Relaxed structures from a DFT study of the reaction CH2* → CH* + H* (decomposition of an adsorbed fragment; the group's H moves to a surface Si atom that is two bonds from its site) bridging the two atoms of one dimer (Si and Si) on otherwise clean Si(001)-2×1

They can include metastable forms and reference structures, such as a clean host or a free molecule. Learned potentials proposed many of the starting structures, and made any amorphous part.

A slab (CH36Si112), relaxed in r2SCAN+rVV10 with the first 64 atoms held:
149
Lattice="15.3748 0 0 0 15.3748 0 0 0 25" pbc="T T F"
H 1.922 0.789 6
H 5.766 0.789 6
H 9.609 0.789 6
H 13.453 0.789 6
H 1.922 3.055 6
H 5.766 3.055 6
H 9.609 3.055 6
H 13.453 3.055 6
H 1.922 4.633 6
H 5.766 4.633 6
H 9.609 4.633 6
H 13.453 4.633 6
H 1.922 6.899 6
H 5.766 6.899 6
H 9.609 6.899 6
H 13.453 6.899 6
H 1.922 8.476 6
H 5.766 8.476 6
H 9.609 8.476 6
H 13.453 8.476 6
H 1.922 10.742 6
H 5.766 10.742 6
H 9.609 10.742 6
H 13.453 10.742 6
H 1.922 12.32 6
H 5.766 12.32 6
H 9.609 12.32 6
H 13.453 12.32 6
H 1.922 14.586 6
H 5.766 14.586 6
H 9.609 14.586 6
H 13.453 14.586 6
Si 1.922 1.922 6.968
Si 5.766 1.922 6.968
Si 9.609 1.922 6.968
Si 13.453 1.922 6.968
Si 1.922 5.766 6.968
Si 5.766 5.766 6.968
Si 9.609 5.766 6.968
Si 13.453 5.766 6.968
Si 1.922 9.609 6.968
Si 5.766 9.609 6.968
Si 9.609 9.609 6.968
Si 13.453 9.609 6.968
Si 1.922 13.453 6.968
Si 5.766 13.453 6.968
Si 9.609 13.453 6.968
Si 13.453 13.453 6.968
Si 0 1.922 8.327
Si 3.844 1.922 8.327
Si 7.687 1.922 8.327
Si 11.531 1.922 8.327
Si 0 5.766 8.327
Si 3.844 5.766 8.327
Si 7.687 5.766 8.327
Si 11.531 5.766 8.327
Si 0 9.609 8.327
Si 3.844 9.609 8.327
Si 7.687 9.609 8.327
Si 11.531 9.609 8.327
Si 0 13.453 8.327
Si 3.844 13.453 8.327
Si 7.687 13.453 8.327
Si 11.531 13.453 8.327
Si 3.866 0 9.687
Si 7.633 0 9.689
Si 11.546 -0.001 9.686
Si 3.903 3.842 9.678
Si 7.659 3.841 9.673
Si 11.589 3.842 9.677
Si 15.356 3.844 9.684
Si 3.866 7.687 9.69
Si 7.647 7.686 9.695
Si 11.545 7.688 9.692
Si 15.311 7.689 9.684
Si 3.901 11.533 9.678
Si 7.667 11.536 9.678
Si 11.592 11.532 9.68
Si 15.354 11.531 9.687
Si 15.316 15.373 9.679
Si 1.894 0 10.939
Si 1.951 3.844 10.939
Si 9.625 3.844 10.917
Si 1.892 7.688 10.94
Si 1.95 11.531 10.941
Si 9.632 11.536 10.928
Si 9.587 0.006 10.96
Si 9.595 7.678 10.982
Si 5.744 0.002 11.147
Si 5.786 3.836 11.133
Si 13.475 3.846 11.135
Si 5.751 7.685 11.145
Si 13.425 7.693 11.146
Si 5.788 11.539 11.129
Si 13.476 11.528 11.144
Si 13.43 15.366 11.132
Si 1.925 1.922 12.266
Si 9.58 1.941 12.255
Si 9.612 5.732 12.273
Si 1.922 5.766 12.267
Si 1.917 9.61 12.269
Si 9.641 9.632 12.267
Si 9.615 13.447 12.275
Si 1.923 13.453 12.267
Si 13.469 1.915 12.529
Si 5.762 5.754 12.544
Si 13.456 5.762 12.547
Si 5.75 9.623 12.536
Si 5.775 1.922 12.557
Si 13.439 9.616 12.565
Si 5.767 13.45 12.553
Si 13.453 13.452 12.551
Si 11.428 1.948 13.748
Si 0.11 1.811 13.801
Si 7.815 1.862 13.797
Si 3.742 2.03 13.8
Si 3.738 5.656 13.8
Si 7.804 5.713 13.773
Si 11.415 5.719 13.78
Si 0.106 5.874 13.802
Si 0.1 9.501 13.805
Si 7.788 9.62 13.769
Si 3.732 9.722 13.804
Si 11.402 9.72 13.812
Si 3.738 13.347 13.805
Si 11.432 13.332 13.821
Si 0.107 13.558 13.802
Si 7.795 13.561 13.813
Si 2.854 0.003 14.536
Si 0.991 3.844 14.533
Si 2.855 7.687 14.533
Si 0.988 11.528 14.539
Si 10.494 15.337 14.53
Si 8.743 11.578 14.572
Si 8.451 7.674 14.849
Si 10.82 7.706 14.845
Si 8.379 3.8 15.014
Si 10.782 3.819 15.024
Si 8.283 0.02 15.237
Si 3.215 3.843 15.261
Si 0.631 7.687 15.264
Si 3.211 11.535 15.265
Si 10.959 11.531 15.298
Si 0.629 15.373 15.262
C 9.636 7.688 16.34
H 7.854 3.816 16.411
H 11.343 3.791 16.406
H 9.631 6.789 16.954
H 9.63 8.59 16.952

A slab (CH34Si112), relaxed in r2SCAN+rVV10 with the first 64 atoms held:
147
Lattice="15.3748 0 0 0 15.3748 0 0 0 25" pbc="T T F"
H 1.922 0.789 6
H 5.766 0.789 6
H 9.609 0.789 6
H 13.453 0.789 6
H 1.922 3.055 6
H 5.766 3.055 6
H 9.609 3.055 6
H 13.453 3.055 6
H 1.922 4.633 6
H 5.766 4.633 6
H 9.609 4.633 6
H 13.453 4.633 6
H 1.922 6.899 6
H 5.766 6.899 6
H 9.609 6.899 6
H 13.453 6.899 6
H 1.922 8.476 6
H 5.766 8.476 6
H 9.609 8.476 6
H 13.453 8.476 6
H 1.922 10.742 6
H 5.766 10.742 6
H 9.609 10.742 6
H 13.453 10.742 6
H 1.922 12.32 6
H 5.766 12.32 6
H 9.609 12.32 6
H 13.453 12.32 6
H 1.922 14.586 6
H 5.766 14.586 6
H 9.609 14.586 6
H 13.453 14.586 6
Si 1.922 1.922 6.968
Si 5.766 1.922 6.968
Si 9.609 1.922 6.968
Si 13.453 1.922 6.968
Si 1.922 5.766 6.968
Si 5.766 5.766 6.968
Si 9.609 5.766 6.968
Si 13.453 5.766 6.968
Si 1.922 9.609 6.968
Si 5.766 9.609 6.968
Si 9.609 9.609 6.968
Si 13.453 9.609 6.968
Si 1.922 13.453 6.968
Si 5.766 13.453 6.968
Si 9.609 13.453 6.968
Si 13.453 13.453 6.968
Si 0 1.922 8.327
Si 3.844 1.922 8.327
Si 7.687 1.922 8.327
Si 11.531 1.922 8.327
Si 0 5.766 8.327
Si 3.844 5.766 8.327
Si 7.687 5.766 8.327
Si 11.531 5.766 8.327
Si 0 9.609 8.327
Si 3.844 9.609 8.327
Si 7.687 9.609 8.327
Si 11.531 9.609 8.327
Si 0 13.453 8.327
Si 3.844 13.453 8.327
Si 7.687 13.453 8.327
Si 11.531 13.453 8.327
Si 3.864 0 9.69
Si 7.632 0.001 9.689
Si 15.308 -0.001 9.683
Si 3.9 3.837 9.671
Si 7.683 3.849 9.698
Si 15.362 3.838 9.676
Si 11.579 3.852 9.698
Si 3.861 7.688 9.68
Si 7.638 7.686 9.684
Si 11.555 7.685 9.682
Si 15.314 7.688 9.678
Si 3.9 11.533 9.674
Si 7.666 11.531 9.677
Si 11.59 11.53 9.682
Si 15.356 11.533 9.682
Si 11.543 15.373 9.692
Si 1.89 0 10.94
Si 1.953 3.835 10.936
Si 1.893 7.685 10.936
Si 1.95 11.533 10.936
Si 9.629 11.542 10.937
Si 9.581 0.019 10.963
Si 9.635 3.872 11.004
Si 9.595 7.67 10.951
Si 5.744 0.006 11.149
Si 5.78 3.813 11.117
Si 13.489 3.821 11.122
Si 5.744 7.677 11.128
Si 13.431 7.679 11.136
Si 5.784 11.544 11.123
Si 13.481 11.537 11.136
Si 13.423 15.373 11.144
Si 9.645 9.603 12.237
Si 1.925 1.919 12.272
Si 9.6 1.931 12.304
Si 1.921 5.76 12.256
Si 1.923 9.609 12.258
Si 1.923 13.452 12.266
Si 9.615 13.454 12.279
Si 9.626 5.82 12.362
Si 5.726 5.734 12.499
Si 13.477 5.736 12.512
Si 5.736 9.616 12.51
Si 13.46 9.613 12.532
Si 5.766 13.451 12.549
Si 5.79 1.921 12.57
Si 13.442 1.916 12.554
Si 13.45 13.452 12.555
Si 7.782 9.643 13.724
Si 0.101 1.807 13.801
Si 7.825 1.89 13.823
Si 3.748 2.027 13.801
Si 11.427 2.053 13.826
Si 3.729 5.642 13.791
Si 11.501 5.596 13.811
Si 7.713 5.657 13.778
Si 0.11 5.856 13.784
Si 0.109 9.502 13.792
Si 3.732 9.719 13.799
Si 11.425 9.737 13.776
Si 3.738 13.347 13.801
Si 11.423 13.361 13.815
Si 0.107 13.555 13.803
Si 7.787 13.587 13.817
Si 2.857 0.003 14.537
Si 10.538 0.025 14.538
Si 0.993 3.83 14.534
Si 2.857 7.679 14.521
Si 1 11.528 14.53
Si 8.738 11.604 14.554
Si 8.262 7.654 14.847
Si 11.051 7.671 14.805
Si 8.492 3.81 15.031
Si 8.316 0.033 15.232
Si 0.631 7.677 15.239
Si 3.217 3.837 15.263
Si 10.919 3.84 15.309
Si 3.224 11.532 15.264
Si 10.948 11.532 15.278
Si 0.632 15.37 15.258
C 9.667 7.398 15.903
H 7.837 3.855 16.373
H 9.674 6.403 16.359
